Relaxed structures from a DFT study of a Si dangling bond (backed by three Si, a model of the Pb1 centre) near the interface of SiO2 on Si(001) (model 2)

They can include metastable forms and reference structures, such as a clean host or a free molecule. Learned potentials proposed many of the starting structures, and made any amorphous part.

A reaction's end (H7O84Si167, charge -1), relaxed in r2SCAN:
258
Lattice="12.1738 0 0 0 12.1738 0 0.0833 -0.0539 29.9199" pbc="T T T"
Si 9.107 6.938 0.269
Si 7.041 10.748 0.543
Si 4.111 5.268 0.683
O 7.853 7.932 0.653
Si 0.932 0.433 0.833
O 8.544 5.554 0.937
Si 11.266 7.74 0.898
H 3.534 1.259 1.118
Si 10.072 3.023 1.102
O 3.876 6.822 1.064
Si 4.921 1.773 1.23
Si 0.015 4.151 1.239
O 2.105 11.532 1.224
Si 10.929 11.617 1.278
Si 7.34 8.835 1.935
O 3.016 9.139 1.89
Si 6.148 0.053 2.217
Si 8.732 4.593 2.245
Si 1.114 2.37 2.291
Si 4.741 3.771 2.383
Si 11.985 6.145 2.439
Si 3.532 7.673 2.418
Si 11.017 9.55 2.379
Si 9.928 1.143 2.472
Si 2.522 10.587 2.49
Si 5.591 8.005 3.505
Si 7.937 0.657 3.635
Si 6.742 4.271 3.551
Si 9.073 9.185 3.591
Si 4.366 11.5 3.643
Si 2.948 3.011 3.676
Si 1.76 6.684 3.673
Si 10.28 5.455 3.832
Si 0.605 10.2 3.793
Si 11.641 1.817 3.876
Si 6.127 6.131 4.899
Si 3.673 1.172 4.981
Si 7.306 2.469 4.996
Si 2.377 4.854 5.032
Si 9.643 7.352 5.035
Si 4.948 9.709 5.029
Si 8.492 10.975 5.003
Si 0.04 12.091 5.103
Si 10.954 3.648 5.167
Si 1.218 8.431 5.156
Si 4.28 5.481 6.3
Si 1.881 0.554 6.405
Si 5.483 1.828 6.356
Si 9.105 3.02 6.438
Si 7.862 6.709 6.4
Si 11.5 7.883 6.429
Si 3.096 9.093 6.398
Si 6.712 10.359 6.411
Si 10.329 11.534 6.392
Si 0.611 4.268 6.477
Si 6.09 0.006 7.743
Si 4.876 3.662 7.713
Si 3.674 7.271 7.743
Si 9.73 1.178 7.765
Si 1.244 2.393 7.761
Si 8.496 4.872 7.761
Si 12.141 6.086 7.813
Si 7.28 8.527 7.772
Si 10.936 9.725 7.775
Si 2.478 10.918 7.77
Si 7.915 0.574 9.117
Si 11.579 1.773 9.114
Si 3.061 3.032 9.11
Si 6.684 4.249 9.123
Si 1.829 6.71 9.12
Si 5.46 7.914 9.131
Si 9.11 9.116 9.125
Si 0.616 10.33 9.112
Si 4.285 11.569 9.122
Si 10.317 5.457 9.151
Si 3.662 1.201 10.493
Si 7.284 2.386 10.464
Si 10.94 3.594 10.461
Si 2.437 4.868 10.455
Si 6.094 6.096 10.477
Si 9.724 7.312 10.49
Si 1.221 8.531 10.505
Si 4.864 9.752 10.492
Si 8.521 10.937 10.496
Si 12.191 12.13 10.51
Si 9.113 2.956 11.813
Si 0.597 4.244 11.788
Si 4.269 5.476 11.816
Si 6.69 10.36 11.846
Si 1.854 0.562 11.877
Si 5.48 1.787 11.867
Si 7.908 6.725 11.852
Si 11.542 7.933 11.855
Si 3.039 9.181 11.867
Si 10.36 11.499 11.872
Si 1.243 2.436 13.142
Si 8.497 4.82 13.094
Si 12.12 6.064 13.131
Si 3.683 7.329 13.142
Si 9.707 1.131 13.211
Si 4.898 3.652 13.176
Si 7.345 8.593 13.224
Si 10.976 9.716 13.324
Si 6.029 12.121 13.264
Si 2.426 10.939 13.351
Si 1.798 6.73 14.382
Si 11.592 1.79 14.454
Si 3.077 3.032 14.501
Si 6.736 4.261 14.529
Si 10.267 5.422 14.467
Si 5.512 7.95 14.515
Si 7.865 0.512 14.6
Si 9.132 9.158 14.707
Si 0.594 10.341 14.769
Si 4.263 11.495 14.753
Si 2.536 4.973 15.695
Si 10.965 3.595 15.782
Si 6.348 6.194 15.819
Si 7.393 2.438 15.854
Si 9.398 7.106 15.875
Si 12.142 0.139 16.021
Si 3.661 1.277 15.963
Si 1.155 8.341 15.975
Si 4.854 9.56 16.12
Si 8.483 10.978 16.159
O 7.863 6.646 16.442
Si 0.604 4.477 16.956
Si 4.217 6.022 17.034
Si 11.483 7.282 17.131
Si 5.559 1.98 17.2
Si 9.343 2.6 17.189
Si 10.093 0.27 17.255
Si 1.789 0.903 17.345
Si 3.205 8.213 17.296
Si 6.745 9.946 17.546
O 12.119 5.848 17.609
O 5.306 3.318 18.093
H 2.155 11.946 18.235
O 6.022 0.836 18.251
Si 1.451 2.989 18.514
O 11.334 8.085 18.531
O 9.123 3.375 18.647
Si 4.259 4.392 18.705
O 2.992 8.516 18.904
O 2.88 3.598 19.044
Si 6.015 11.596 19.019
O 9.885 10.155 19.19
O 8.834 7.83 19.425
Si 7.28 8.379 19.351
Si 10.471 11.649 19.413
O 6.252 7.109 19.499
Si 10.238 8.635 19.558
O 4.519 11.362 19.613
O 0.466 2.905 19.801
O 12.043 11.668 19.864
O 4.868 4.926 20.106
Si 8.892 3.206 20.246
O 7.048 11.692 20.271
O 7.874 1.98 20.498
Si 2.936 8.322 20.513
H 7.063 9.192 20.57
O 9.629 0.066 20.669
Si 5.379 6.354 20.66
O 2.317 0.023 20.788
Si 8.1 0.471 21.035
O 10.3 2.863 20.957
O 8.248 4.502 20.981
O 4.073 7.262 21.003
O 1.439 7.901 20.959
O 10.969 8.649 20.989
Si 3.646 11.271 20.967
Si 11.883 2.729 21.208
O 3.241 9.734 21.22
Si 0.744 12.084 21.176
Si 12.191 7.893 21.738
O 0.153 1.286 21.782
O 11.709 6.354 21.808
O 6.316 5.995 21.941
O 4.545 11.739 22.215
O 0.11 3.829 22.301
Si 7.356 4.796 22.32
O 0.667 10.942 22.288
H 7.912 0.362 22.483
O 6.611 3.421 22.769
Si 12.015 5.27 22.957
O 0.105 8.612 23.196
O 8.273 5.246 23.581
Si 12.228 10.194 23.568
O 4.98 1.58 23.746
O 1.176 5.765 23.693
Si 4.597 0.018 23.762
O 10.725 10.765 23.779
O 10.835 5.296 24.041
Si 6.123 2.645 24.11
O 3.138 11.936 24.413
Si 9.435 4.795 24.631
O 5.704 11.385 24.599
O 9.544 3.176 24.713
O 8.206 10.675 24.734
O 7.334 1.848 24.85
O 6.368 8.876 24.941
O 0.981 10.483 24.868
O 3.262 5.268 25.003
O 5.66 6.345 24.968
Si 9.731 11.102 25.016
O 5.485 3.745 25.092
O 9.68 0.544 25.234
Si 1.672 5.426 25.182
Si 6.738 10.4 25.333
Si 8.845 1.92 25.451
Si 4.76 5.112 25.51
Si 2.4 10.982 25.487
O 1.014 3.999 25.622
Si 6.098 7.604 25.884
O 3.353 9.726 25.85
O 9.209 5.448 26.092
O 1.266 6.659 26.147
O 10.289 10.151 26.192
O 2.956 2.481 26.549
O 7.422 7.258 26.736
O 0.492 1.574 26.806
Si 1.419 2.927 26.779
O 4.896 7.923 26.914
O 2.158 11.745 26.887
O 8.793 2.251 27.026
O 6.682 10.559 26.96
O 4.723 5.17 27.124
H 3.663 2.648 27.184
Si 8.296 6.022 27.31
Si 3.761 9.006 27.256
O 12.034 8.529 27.46
Si 11.122 9.885 27.548
Si 1.098 7.45 27.562
Si 0.905 0.238 27.661
O 7.293 4.813 27.748
O 11.966 11.255 27.769
O 2.458 8.288 27.866
O 5.418 2.926 28.089
O 1.18 3.68 28.17
Si 5.765 4.519 28.163
O 5.522 0.306 28.265
O 4.432 10.067 28.295
Si 5.852 10.877 28.353
O 9.282 0.177 28.506
Si 8.886 1.745 28.546
O 9.156 6.557 28.562
O 0.961 6.275 28.676
O 9.996 9.817 28.729
Si 5.868 1.687 29.051
O 1.277 0.712 29.165
O 7.461 1.857 29.292
Si 1.316 4.805 29.307
O 9.887 2.673 29.405
O 5.491 5.139 29.618
H 1.415 9.891 29.553
Si 9.411 11.11 29.587
O 2.884 4.736 29.778
H 0.883 9.434 29.808

A reaction's end (H7O84Si167, charge -1), relaxed in r2SCAN:
258
Lattice="12.1738 0 0 0 12.1738 0 0.0833 -0.0539 29.9199" pbc="T T T"
H 12.155 8.191 0.055
Si 9.045 6.986 0.203
Si 7.017 10.759 0.548
O 7.834 7.986 0.63
Si 4.116 5.243 0.697
Si 0.947 0.339 0.819
O 8.579 5.643 0.965
Si 11.125 7.848 1.048
H 3.523 1.228 1.125
Si 10.009 2.982 1.056
Si 0.031 3.834 1.139
O 3.903 6.798 1.079
O 2.04 11.32 1.075
Si 4.909 1.761 1.231
Si 10.889 11.69 1.254
Si 7.311 8.863 1.947
O 3.013 9.082 1.891
Si 6.148 0.059 2.228
Si 8.753 4.587 2.206
H 0.068 4.913 2.216
Si 1.187 2.187 2.313
Si 4.747 3.756 2.389
Si 3.578 7.648 2.437
Si 2.515 10.544 2.44
Si 9.9 1.175 2.501
Si 10.979 9.701 2.458
Si 11.917 6.611 2.826
Si 6.765 4.271 3.534
Si 5.612 8.006 3.525
Si 9.032 9.189 3.615
Si 4.348 11.494 3.61
Si 7.931 0.656 3.658
Si 2.96 2.992 3.687
Si 10.231 5.442 3.847
Si 1.85 6.717 3.768
Si 0.641 10.21 3.82
Si 11.654 1.796 3.869
Si 6.146 6.126 4.899
Si 3.685 1.158 4.98
Si 7.32 2.485 4.994
Si 9.666 7.364 5.031
Si 4.948 9.723 5.024
Si 8.497 10.984 5.023
Si 10.989 3.651 5.133
Si 2.398 4.829 5.054
Si 0.064 12.088 5.119
Si 1.243 8.451 5.201
Si 4.303 5.486 6.306
Si 1.899 0.565 6.42
Si 5.494 1.837 6.356
Si 9.131 3.041 6.418
Si 7.87 6.727 6.407
Si 11.51 7.89 6.436
Si 3.12 9.128 6.436
Si 6.709 10.366 6.414
Si 10.35 11.534 6.404
Si 0.618 4.276 6.488
Si 6.104 0.021 7.745
Si 4.888 3.669 7.719
Si 3.692 7.28 7.745
Si 9.751 1.199 7.757
Si 1.26 2.403 7.769
Si 8.513 4.884 7.756
Si 12.151 6.1 7.824
Si 7.275 8.538 7.779
Si 10.948 9.725 7.79
Si 2.499 10.945 7.799
Si 7.934 0.592 9.111
Si 11.594 1.782 9.117
Si 3.075 3.042 9.116
Si 6.702 4.256 9.117
Si 1.845 6.717 9.119
Si 5.468 7.926 9.14
Si 9.114 9.124 9.128
Si 0.629 10.341 9.12
Si 4.306 11.588 9.137
Si 10.327 5.465 9.153
Si 3.68 1.218 10.507
Si 7.299 2.399 10.466
Si 10.952 3.603 10.462
Si 2.454 4.878 10.459
Si 6.108 6.104 10.476
Si 9.735 7.32 10.491
Si 1.236 8.539 10.506
Si 4.877 9.763 10.501
Si 8.534 10.952 10.492
Si 0.032 12.14 10.514
Si 9.127 2.965 11.816
Si 0.61 4.255 11.79
Si 4.285 5.485 11.82
Si 6.705 10.373 11.848
Si 1.868 0.574 11.882
Si 5.498 1.803 11.878
Si 7.919 6.733 11.855
Si 11.554 7.943 11.854
Si 3.051 9.193 11.873
Si 10.371 11.51 11.874
Si 1.257 2.448 13.144
Si 8.509 4.828 13.097
Si 12.13 6.074 13.132
Si 3.697 7.339 13.142
Si 9.719 1.141 13.215
Si 4.914 3.665 13.183
Si 7.359 8.603 13.223
Si 10.988 9.726 13.325
Si 6.041 12.133 13.267
Si 2.436 10.95 13.352
Si 1.809 6.74 14.38
Si 11.605 1.801 14.456
Si 3.09 3.043 14.503
Si 6.751 4.271 14.537
Si 10.278 5.432 14.47
Si 5.526 7.96 14.515
Si 7.877 0.522 14.602
Si 9.146 9.167 14.708
Si 0.605 10.351 14.769
Si 4.273 11.505 14.752
Si 2.546 4.983 15.697
Si 10.975 3.604 15.785
Si 6.362 6.206 15.823
Si 7.403 2.445 15.861
Si 9.409 7.115 15.877
Si 12.155 0.147 16.023
Si 3.671 1.286 15.965
Si 1.165 8.351 15.973
Si 4.863 9.57 16.118
Si 8.496 10.986 16.16
O 7.875 6.661 16.45
Si 0.614 4.489 16.957
Si 4.228 6.034 17.034
Si 11.495 7.292 17.131
Si 5.567 1.986 17.204
Si 9.355 2.605 17.192
Si 10.106 0.278 17.255
Si 1.799 0.914 17.348
Si 3.215 8.223 17.29
Si 6.752 9.957 17.545
O 12.131 5.859 17.615
O 5.312 3.327 18.093
H 2.166 11.963 18.246
O 6.023 0.848 18.265
Si 1.458 3 18.514
O 11.343 8.095 18.532
O 9.136 3.375 18.656
Si 4.264 4.401 18.701
O 3 8.532 18.898
O 2.886 3.608 19.049
Si 6.023 11.601 19.022
O 9.892 10.163 19.195
Si 7.285 8.39 19.346
O 8.838 7.837 19.421
Si 10.485 11.655 19.41
O 6.256 7.121 19.495
Si 10.242 8.641 19.554
O 4.528 11.363 19.624
O 0.472 2.917 19.804
O 12.056 11.667 19.871
O 4.875 4.933 20.104
Si 8.9 3.209 20.252
O 7.059 11.695 20.273
O 7.887 1.981 20.513
Si 2.937 8.328 20.503
H 7.07 9.197 20.571
O 9.646 0.075 20.67
Si 5.379 6.365 20.651
O 2.325 0.025 20.814
O 1.44 7.901 20.945
Si 8.114 0.469 21.036
O 10.308 2.887 20.975
O 8.239 4.501 20.982
O 4.071 7.268 20.997
O 10.968 8.649 20.99
Si 3.653 11.268 20.974
Si 11.892 2.74 21.211
O 3.235 9.735 21.225
Si 0.748 12.09 21.186
Si 12.195 7.891 21.724
O 0.158 1.294 21.785
O 11.717 6.351 21.798
O 6.31 6.008 21.937
O 4.56 11.719 22.225
O 0.13 3.833 22.311
Si 7.326 4.788 22.305
O 0.651 10.958 22.309
H 7.929 0.35 22.484
O 6.553 3.419 22.731
Si 12.003 5.273 22.954
O 0.117 8.603 23.188
O 8.226 5.207 23.591
Si 12.216 10.18 23.57
O 1.136 5.786 23.731
Si 4.59 0.002 23.769
O 4.939 1.573 23.754
O 10.701 10.712 23.791
O 10.796 5.293 24.01
Si 6.096 2.638 24.078
O 3.134 11.885 24.413
Si 9.412 4.774 24.615
O 5.708 11.399 24.624
O 9.545 3.159 24.716
O 7.324 1.837 24.782
O 8.195 10.617 24.778
O 0.955 10.47 24.883
O 3.225 5.198 25.009
O 5.587 6.346 24.956
O 6.295 8.874 24.957
Si 9.716 11.074 25.025
O 5.492 3.737 25.085
O 9.657 0.52 25.203
Si 1.643 5.389 25.199
Si 8.82 1.895 25.413
Si 6.712 10.383 25.357
Si 4.731 5.084 25.503
Si 2.38 10.957 25.495
O 0.959 3.963 25.607
Si 6.03 7.591 25.886
O 3.3 9.686 25.89
O 9.191 5.438 26.078
O 1.278 6.6 26.215
O 10.299 10.168 26.229
O 2.924 2.461 26.507
O 7.371 7.234 26.713
O 0.459 1.552 26.836
Si 1.39 2.901 26.765
O 4.845 7.891 26.942
O 2.152 11.751 26.879
O 8.727 2.201 26.991
O 6.651 10.534 26.984
H 3.631 2.588 27.15
O 4.713 5.148 27.118
Si 8.263 6.011 27.277
Si 3.719 8.982 27.3
O 12.009 8.489 27.493
Si 1.079 7.414 27.605
Si 11.123 9.866 27.577
Si 0.909 0.22 27.682
O 7.286 4.8 27.755
O 12.008 11.199 27.842
O 2.414 8.278 27.944
O 5.411 2.901 28.074
O 1.2 3.698 28.14
Si 5.753 4.493 28.155
O 5.462 0.285 28.259
O 4.405 10.04 28.326
O 9.246 0.11 28.447
Si 5.817 10.863 28.37
Si 8.847 1.679 28.502
O 9.134 6.584 28.519
O 0.891 6.263 28.749
O 10.007 9.776 28.77
Si 5.837 1.659 29.045
O 1.294 0.717 29.172
O 7.435 1.789 29.274
Si 1.31 4.779 29.319
O 9.86 2.596 29.356
O 5.48 5.108 29.611
Si 9.381 11.091 29.584
O 2.868 4.747 29.798

A reaction's end (H7O84Si167, charge -1), relaxed in r2SCAN:
258
Lattice="12.1738 0 0 0 12.1738 0 0.0833 -0.0539 29.9199" pbc="T T T"
H 12.007 8.121 0.013
Si 8.994 6.933 0.24
Si 7.015 10.715 0.587
Si 4.221 5.275 0.663
O 7.765 7.899 0.686
Si 0.905 0.458 0.836
O 8.547 5.541 0.937
O 4.25 6.851 0.98
H 3.519 1.256 1.12
Si 10.059 3.013 1.1
H 1.976 7.487 1.087
Si 11.102 7.731 1.105
Si 4.904 1.783 1.219
Si 0.014 4.13 1.219
O 2.044 11.512 1.161
Si 10.897 11.646 1.276
O 3.252 9.311 1.817
Si 3.193 7.664 1.981
Si 7.221 8.79 1.988
Si 6.132 0.069 2.219
Si 8.701 4.57 2.249
Si 1.115 2.375 2.31
Si 4.738 3.775 2.386
Si 2.569 10.643 2.445
Si 9.913 1.157 2.494
Si 12.025 6.072 2.499
Si 10.98 9.646 2.466
Si 5.372 7.949 3.424
Si 7.919 0.666 3.642
Si 6.722 4.28 3.568
Si 9 9.17 3.606
Si 2.95 3.028 3.69
Si 1.815 6.664 3.679
Si 4.361 11.541 3.665
Si 10.24 5.445 3.827
Si 0.665 10.198 3.788
Si 11.642 1.815 3.886
Si 6.103 6.18 4.872
Si 3.679 1.198 5.001
Si 7.303 2.481 5.006
Si 9.624 7.348 5.046
Si 4.934 9.681 4.98
Si 8.48 10.981 5.009
Si 2.388 4.856 5.064
Si 1.236 8.414 5.146
Si 0.061 12.086 5.104
Si 10.961 3.655 5.17
Si 4.299 5.487 6.306
Si 1.888 0.563 6.417
Si 5.487 1.844 6.375
Si 9.106 3.031 6.44
Si 7.835 6.701 6.397
Si 11.504 7.886 6.412
Si 3.106 9.101 6.389
Si 6.68 10.353 6.387
Si 10.336 11.531 6.383
Si 0.614 4.269 6.489
Si 6.092 0.004 7.736
Si 4.88 3.675 7.728
Si 3.674 7.278 7.738
Si 9.739 1.181 7.757
Si 1.24 2.395 7.773
Si 8.493 4.88 7.766
Si 12.138 6.093 7.812
Si 7.272 8.533 7.76
Si 10.935 9.722 7.768
Si 2.479 10.916 7.769
Si 7.918 0.578 9.109
Si 11.578 1.772 9.121
Si 3.062 3.036 9.116
Si 6.688 4.254 9.135
Si 1.83 6.715 9.116
Si 5.46 7.918 9.129
Si 9.103 9.118 9.116
Si 0.615 10.331 9.108
Si 4.287 11.57 9.12
Si 10.316 5.462 9.152
Si 3.664 1.202 10.492
Si 7.289 2.387 10.465
Si 10.94 3.598 10.463
Si 2.436 4.874 10.455
Si 6.095 6.104 10.479
Si 9.721 7.318 10.488
Si 1.22 8.534 10.503
Si 4.866 9.755 10.491
Si 8.524 10.941 10.489
Si 12.19 12.127 10.511
Si 9.115 2.959 11.816
Si 0.597 4.247 11.788
Si 4.269 5.482 11.816
Si 6.693 10.365 11.844
Si 1.855 0.562 11.874
Si 5.483 1.789 11.866
Si 7.907 6.731 11.855
Si 11.54 7.938 11.852
Si 3.039 9.184 11.865
Si 10.358 11.499 11.872
Si 1.244 2.437 13.139
Si 8.496 4.824 13.095
Si 12.117 6.069 13.129
Si 3.681 7.334 13.142
Si 9.709 1.133 13.212
Si 4.9 3.655 13.174
Si 7.347 8.599 13.225
Si 10.975 9.718 13.325
Si 2.426 10.941 13.35
Si 6.032 12.124 13.265
Si 1.794 6.736 14.38
Si 11.595 1.792 14.452
Si 3.078 3.034 14.498
Si 6.736 4.264 14.531
Si 10.266 5.427 14.467
Si 5.513 7.955 14.514
Si 7.868 0.516 14.602
Si 9.132 9.162 14.711
Si 4.264 11.497 14.75
Si 0.594 10.343 14.768
Si 2.535 4.977 15.69
Si 10.965 3.598 15.777
Si 6.348 6.198 15.818
Si 7.394 2.44 15.858
Si 9.397 7.109 15.877
Si 12.144 0.14 16.02
Si 3.662 1.278 15.959
Si 1.151 8.345 15.976
Si 4.853 9.565 16.119
Si 8.485 10.983 16.164
O 7.862 6.65 16.444
Si 0.604 4.479 16.949
Si 4.213 6.027 17.03
Si 11.48 7.283 17.136
Si 5.557 1.98 17.199
Si 9.348 2.605 17.19
Si 10.097 0.276 17.257
Si 1.792 0.903 17.343
Si 3.202 8.218 17.292
Si 6.74 9.953 17.549
O 12.12 5.848 17.608
O 5.3 3.324 18.084
H 2.16 11.952 18.241
O 6.01 0.843 18.262
Si 1.448 2.99 18.504
O 11.329 8.076 18.541
O 9.137 3.381 18.649
Si 4.252 4.395 18.698
O 2.993 8.525 18.901
O 2.874 3.6 19.041
Si 6.014 11.601 19.027
O 9.895 10.162 19.184
O 8.825 7.843 19.435
Si 7.27 8.386 19.355
Si 10.483 11.654 19.414
O 6.247 7.112 19.5
Si 10.234 8.642 19.561
O 4.525 11.365 19.637
O 0.457 2.901 19.787
O 12.054 11.67 19.873
O 4.863 4.925 20.1
Si 8.898 3.212 20.247
O 7.059 11.695 20.27
O 7.886 1.981 20.494
Si 2.93 8.323 20.507
H 7.045 9.196 20.574
O 9.641 0.068 20.673
Si 5.37 6.354 20.654
O 2.323 0.021 20.821
O 1.431 7.908 20.949
Si 8.111 0.473 21.033
O 10.304 2.883 20.971
O 8.24 4.503 20.978
O 4.061 7.257 20.997
O 10.962 8.663 20.994
Si 3.651 11.263 20.989
Si 11.889 2.739 21.203
O 3.235 9.728 21.226
Si 0.745 12.091 21.191
Si 12.187 7.902 21.733
O 0.157 1.298 21.785
O 11.707 6.363 21.794
O 6.3 5.99 21.938
O 4.553 11.703 22.246
O 0.138 3.844 22.285
Si 7.333 4.784 22.309
O 0.644 10.96 22.313
H 7.921 0.366 22.482
O 6.588 3.402 22.739
Si 12.006 5.277 22.941
O 0.107 8.615 23.196
O 8.233 5.223 23.588
Si 12.209 10.192 23.582
O 4.959 1.567 23.747
O 1.139 5.789 23.714
Si 4.586 0.003 23.788
O 10.694 10.731 23.797
O 10.802 5.284 23.995
Si 6.102 2.639 24.089
O 3.124 11.913 24.428
Si 9.416 4.794 24.619
O 9.532 3.181 24.741
O 5.691 11.4 24.659
O 7.316 1.858 24.838
O 8.183 10.642 24.773
O 0.948 10.49 24.891
O 3.213 5.242 25.019
O 5.589 6.353 24.954
O 6.301 8.877 24.96
Si 9.705 11.094 25.029
O 5.461 3.751 25.053
O 9.651 0.539 25.214
Si 1.632 5.446 25.201
Si 6.711 10.385 25.373
Si 8.822 1.915 25.451
Si 4.72 5.099 25.498
Si 2.366 10.991 25.514
O 0.937 4.044 25.669
Si 6.023 7.597 25.889
O 3.294 9.729 25.914
O 9.217 5.495 26.065
O 1.273 6.7 26.161
O 10.277 10.185 26.233
O 2.915 2.483 26.412
O 7.353 7.237 26.73
O 0.444 1.613 26.842
Si 1.407 2.943 26.774
O 4.82 7.894 26.924
O 2.12 11.794 26.891
O 8.769 2.214 27.031
H 3.64 2.532 27.045
O 6.67 10.511 27.003
O 4.722 5.131 27.114
Si 8.261 6.014 27.27
Si 3.715 8.997 27.309
O 12.006 8.534 27.496
Si 1.072 7.455 27.586
Si 11.104 9.897 27.583
Si 0.87 0.269 27.684
O 7.305 4.758 27.665
O 11.969 11.248 27.836
O 5.439 2.838 27.981
O 2.406 8.309 27.953
Si 5.784 4.426 28.095
O 1.332 3.682 28.191
O 5.506 0.258 28.287
O 4.419 10.034 28.341
Si 5.843 10.835 28.398
O 9.249 0.142 28.515
O 9.093 6.568 28.545
Si 8.862 1.714 28.552
O 0.887 6.258 28.672
O 9.988 9.795 28.773
Si 5.85 1.656 29.035
O 1.235 0.773 29.177
O 7.44 1.835 29.301
Si 1.358 4.823 29.324
O 9.871 2.639 29.407
O 5.563 4.959 29.584
Si 9.367 11.089 29.615
O 2.905 4.866 29.835
